Relaxed point defects in Ag2Ir2O7 (Fd-3m)

Each is one defect in a periodic cell, named by the atoms that it adds and removes. Nearby atoms may have rearranged, and its site needn't be the most stable one. Unless it was free, the lattice is the bulk crystal's, which may come from another functional.

One O vacancy (Ag16Ir16O55), relaxed in r2SCAN:
87
Lattice="0 10.0749 0 -10.0749 0 0 0 0 10.0749" pbc="T T T"
Ir -10.071 0.004 0.004
Ir -7.549 2.526 0.009
Ir -5.044 5.031 0.009
Ir -2.523 7.552 0.004
O -1.259 8.816 0.736
O -6.297 3.778 0.815
O -3.691 1.172 1.172
O -8.903 6.384 1.172
O -6.798 1.268 1.268
O -0.713 1.263 1.263
O -8.807 3.277 1.268
O -3.787 4.279 1.268
O -5.796 6.288 1.268
O -1.805 6.293 1.263
O -3.782 8.27 1.263
O -8.811 9.361 1.263
O -1.259 3.778 1.804
O -6.297 8.816 1.804
Ir -7.549 0.009 2.526
Ir -10.066 2.526 2.526
Ag -5.035 2.516 2.516
Ag -7.559 5.04 2.516
Ir -2.527 5.031 2.526
Ir -5.044 7.547 2.526
Ag -0.02 7.576 2.493
Ag -2.499 10.055 2.493
O -8.807 1.268 3.277
O -3.787 6.288 3.277
O -6.297 0.815 3.778
O -1.259 1.804 3.778
O -9.26 3.778 3.778
O -3.334 3.778 3.778
O -1.259 5.752 3.778
O -6.297 6.741 3.778
O -8.271 8.816 3.778
O -4.323 8.816 3.778
O -1.259 8.816 3.778
O -3.787 1.268 4.279
O -8.807 6.288 4.279
Ir -5.044 0.009 5.031
Ag -7.559 2.516 5.04
Ir -2.527 2.526 5.031
Ir -10.066 5.031 5.031
Ag -5.035 5.04 5.04
Ir -7.549 7.547 5.031
Ag -2.499 7.576 5.063
Ag -0.02 10.055 5.063
O -1.259 3.778 5.752
O -6.297 8.816 5.752
O -5.796 1.268 6.288
O -1.805 1.263 6.293
O -3.787 3.277 6.288
O -8.807 4.279 6.288
O -6.798 6.288 6.288
O -0.713 6.293 6.293
O -8.811 8.27 6.293
O -3.782 9.361 6.293
O -8.903 1.172 6.384
O -3.691 6.384 6.384
O -6.297 3.778 6.741
O -1.259 8.816 6.82
Ir -5.044 2.526 7.547
Ir -7.549 5.031 7.547
Ir -2.523 0.004 7.552
Ag -0.02 2.493 7.576
Ag -2.499 5.063 7.576
Ir -10.071 7.552 7.552
Ag -5.012 7.576 7.576
Ag -7.582 10.055 7.576
O -3.782 1.263 8.27
O -8.811 6.293 8.27
O -1.259 0.736 8.816
O -6.297 1.804 8.816
O -8.271 3.778 8.816
O -4.323 3.778 8.816
O -1.259 3.778 8.816
O -6.297 5.752 8.816
O -1.259 6.82 8.816
O -9.339 8.816 8.816
O -6.297 8.816 8.816
O -3.255 8.816 8.816
O -8.811 1.263 9.361
O -3.782 6.293 9.361
Ag -2.499 2.493 10.055
Ag -0.02 5.063 10.055
Ag -7.582 7.576 10.055
Ag -5.012 10.055 10.055
